Relaxed surfaces of KAcS2 (I41/amd)

Miller indices refer to the conventional cell with roughly a = 6.1 Å, c = 13.0 Å. A slab's termination, or an adsorbate's site, needn't be the most stable one. Unless it was free, the lattice is the bulk crystal's, which may come from another functional.

A (100) slab (8 Ac, 8 K and 16 S atoms), relaxed in r2SCAN+rVV10:
32
Lattice="6.1102 0 0 0 12.7848 0 0 0 24.9653" pbc="T T F"
K 4.583 4.875 7.692
K 1.528 7.91 7.692
S 4.583 1.355 7.784
S 1.528 11.43 7.784
S 1.528 4.494 8.008
S 4.583 8.291 8.008
Ac 1.528 1.616 8.065
Ac 4.583 11.168 8.065
Ac 1.528 4.821 10.906
S 4.583 5.009 10.906
S 1.528 7.776 10.906
Ac 4.583 7.964 10.906
K 4.583 1.653 10.958
S 1.528 1.789 10.956
S 4.583 10.995 10.956
K 1.528 11.132 10.958
S 1.528 4.603 14.01
K 4.583 4.739 14.007
K 1.528 8.045 14.007
S 4.583 8.182 14.01
S 4.583 1.383 14.059
Ac 1.528 1.572 14.059
Ac 4.583 11.213 14.059
S 1.528 11.401 14.059
Ac 1.528 4.776 16.9
Ac 4.583 8.009 16.9
S 1.528 1.898 16.957
S 4.583 10.886 16.957
S 4.583 5.037 17.182
S 1.528 7.747 17.182
K 4.583 1.517 17.273
K 1.528 11.267 17.273

A (101) slab (6 Ac, 6 K and 12 S atoms), relaxed in r2SCAN+rVV10:
24
Lattice="6.1102 0 0 -3.0551 7.0849 0 0 0 30.9605" pbc="T T F"
K 1.528 1.717 7.759
S 4.583 1.736 8.156
S 1.528 4.536 9.294
Ac -1.528 4.232 9.485
S -1.528 7.04 10.444
Ac 4.583 0.119 10.563
S 4.583 2.813 12.001
K 1.528 2.994 12.028
K -1.528 5.956 13.393
S 1.528 6.107 13.496
Ac 4.583 1.672 14.829
S 1.528 1.889 14.903
S -1.528 4.377 16.058
Ac 1.528 4.593 16.131
S 4.583 0.158 17.464
K 1.528 0.309 17.568
K 4.583 3.271 18.932
S 1.528 3.453 18.96
Ac 1.528 6.147 20.397
S -1.528 6.311 20.517
Ac 1.528 2.033 21.475
S 4.583 1.729 21.666
S 1.528 4.53 22.805
K -1.528 4.548 23.202

A (001) slab (4 Ac, 4 K and 8 S atoms), relaxed in r2SCAN+rVV10:
16
Lattice="6.1102 0 0 0 6.1102 0 0 0 25.8478" pbc="T T F"
S 3.055 4.583 7.92
K 0 4.583 8.07
Ac 3.055 1.528 8.165
S 0 1.528 8.364
S 3.055 1.528 11.027
K 3.055 4.583 11.226
Ac 0 1.528 11.317
S 0 4.583 11.58
S 0 1.528 14.268
Ac 0 4.583 14.531
K 3.055 1.528 14.622
S 3.055 4.583 14.821
S 0 4.583 17.484
Ac 3.055 4.583 17.682
K 0 1.528 17.777
S 3.055 1.528 17.928
